Relaxed point defects in GaTaO4 (P2/c)

Each is one defect in a periodic cell, named by the atoms that it adds and removes. Nearby atoms may have rearranged, and its site needn't be the most stable one. Unless it was free, the lattice is the bulk crystal's, which may come from another functional.

One O vacancy (Ga16O63Ta16), relaxed in r2SCAN:
95
Lattice="9.189 -5.5744 0.0586 -18.378 0 -0.1171 -0.0283 5.5744 -9.9316" pbc="T T T"
O -5.813 2.1 -9.624
O -10.452 2.154 -9.608
O -1.281 2.178 -9.571
O -14.844 4.925 -9.62
O -10.211 4.941 -9.569
O 3.33 2.163 -9.519
O -1.079 4.93 -9.549
O -5.681 4.967 -9.546
Ta -9.191 1.008 -8.753
Ga -16.095 3.683 -8.799
Ga -11.5 3.683 -8.773
Ta -4.633 1.025 -8.732
Ta -0.062 1.042 -8.744
Ta 4.576 1.01 -8.664
Ga -2.34 3.706 -8.703
Ga -7.25 4.13 -8.499
O -8.159 -0.657 -7.908
O -3.543 -0.652 -7.872
O -7.977 2.128 -7.881
O -12.545 2.151 -7.914
O -3.346 2.154 -7.864
O 5.627 -0.625 -7.812
O 1.237 2.09 -7.843
O -15.048 3.411 -7.155
O -10.259 0.617 -7.118
O -5.649 0.628 -7.086
O -1.002 0.589 -7.081
O -10.412 3.429 -7.147
O -5.866 3.429 -7.084
O -1.244 3.397 -7.074
O 3.515 0.62 -7.032
Ta -9.204 -1 -6.27
Ta -4.597 -1.006 -6.262
Ga -11.506 1.855 -6.279
Ga -6.897 1.891 -6.278
Ta 4.577 -1.021 -6.19
Ga -2.31 1.888 -6.227
Ga 2.282 1.884 -6.196
Ta -0.086 -1.007 -6.121
O -7.959 -2.162 -5.414
O -3.354 -2.16 -5.392
O 1.233 -2.145 -5.37
O -12.753 0.628 -5.444
O -8.152 0.632 -5.42
O -3.541 0.626 -5.392
O 1.03 0.612 -5.371
O 5.837 -2.16 -5.327
O -15.05 2.141 -4.67
O -10.442 2.157 -4.65
O -1.095 -0.651 -4.561
O -10.247 -0.644 -4.631
O -5.642 -0.643 -4.614
O -5.85 2.138 -4.611
O -1.243 2.127 -4.591
O 3.533 -0.645 -4.546
Ga -11.5 -1.894 -3.801
Ga -6.882 -1.879 -3.781
Ta -13.814 0.977 -3.815
Ta -9.2 1.002 -3.789
Ta -4.598 0.983 -3.755
Ga -2.364 -1.911 -3.716
Ga 2.296 -1.899 -3.717
Ta 0.026 1.024 -3.701
O -12.74 -0.644 -2.968
O -7.945 -3.403 -2.909
O -3.369 -3.436 -2.908
O 1.236 -3.418 -2.876
O -8.138 -0.634 -2.94
O -3.573 -0.643 -2.888
O 1.031 -0.637 -2.896
O 5.839 -3.432 -2.847
O -10.434 -2.161 -2.163
O -14.84 0.631 -2.178
O -1.261 -2.153 -2.104
O -5.851 -2.146 -2.132
O 3.344 -2.148 -2.068
O -10.237 0.639 -2.15
O -5.652 0.639 -2.118
O -1.047 0.636 -2.1
Ga -2.329 -3.697 -1.278
Ta -13.779 -0.997 -1.323
Ta -9.172 -1.022 -1.318
Ga -6.881 -3.654 -1.233
Ga 2.306 -3.677 -1.235
Ga 6.889 -3.692 -1.198
Ta -4.637 -1.003 -1.229
Ta -0.012 -1.007 -1.243
O -8.141 -4.945 -0.462
O -12.525 -2.159 -0.48
O -3.517 -4.965 -0.425
O 1.063 -4.942 -0.387
O 5.646 -4.937 -0.36
O -3.357 -2.155 -0.418
O 1.237 -2.163 -0.386
O -7.947 -2.131 -0.425
